Relaxed crystal structures

ThGeS (P4/nmm), relaxed in r2SCAN:
{"group": "P4/nmm", "origin": 2, "cell": {"a": 3.955, "c": 8.673}, "sites": [["Th", "2c", 0.25, 0.25, 0.2823], ["Ge", "2a", 0.75, 0.25, 0], ["S", "2c", 0.25, 0.25, 0.6277]]}

LaRuSb (P4/nmm), relaxed in r2SCAN:
{"group": "P4/nmm", "origin": 2, "cell": {"a": 4.513, "c": 7.281}, "sites": [["La", "2c", 0.25, 0.25, 0.702], ["Ru", "2a", 0.75, 0.25, 0], ["Sb", "2c", 0.25, 0.25, 0.2045]]}

LaOsGe (P4/nmm), relaxed in r2SCAN:
{"group": "P4/nmm", "origin": 2, "cell": {"a": 4.339, "c": 7.12}, "sites": [["La", "2c", 0.25, 0.25, 0.6919], ["Os", "2a", 0.75, 0.25, 0], ["Ge", "2c", 0.25, 0.25, 0.1822]]}

LaIrGe (P4/nmm), relaxed in r2SCAN:
{"group": "P4/nmm", "origin": 2, "cell": {"a": 4.201, "c": 7.566}, "sites": [["La", "2c", 0.25, 0.25, 0.6896], ["Ir", "2a", 0.75, 0.25, 0], ["Ge", "2c", 0.25, 0.25, 0.1902]]}

LaIrGa (P4/nmm), relaxed in r2SCAN:
{"group": "P4/nmm", "origin": 2, "cell": {"a": 4.323, "c": 7.254}, "sites": [["La", "2c", 0.25, 0.25, 0.6935], ["Ir", "2a", 0.75, 0.25, 0], ["Ga", "2c", 0.25, 0.25, 0.188]]}

BaIrP (P4/nmm), relaxed in r2SCAN:
{"group": "P4/nmm", "origin": 2, "cell": {"a": 3.981, "c": 10.184}, "sites": [["Ba", "2c", 0.25, 0.25, 0.7156], ["Ir", "2a", 0.75, 0.25, 0], ["P", "2c", 0.25, 0.25, 0.1285]]}

YRuGe (P4/nmm), relaxed in r2SCAN:
{"group": "P4/nmm", "origin": 2, "cell": {"a": 4.279, "c": 6.502}, "sites": [["Y", "2c", 0.25, 0.25, 0.6917], ["Ru", "2a", 0.75, 0.25, 0], ["Ge", "2c", 0.25, 0.25, 0.2051]]}
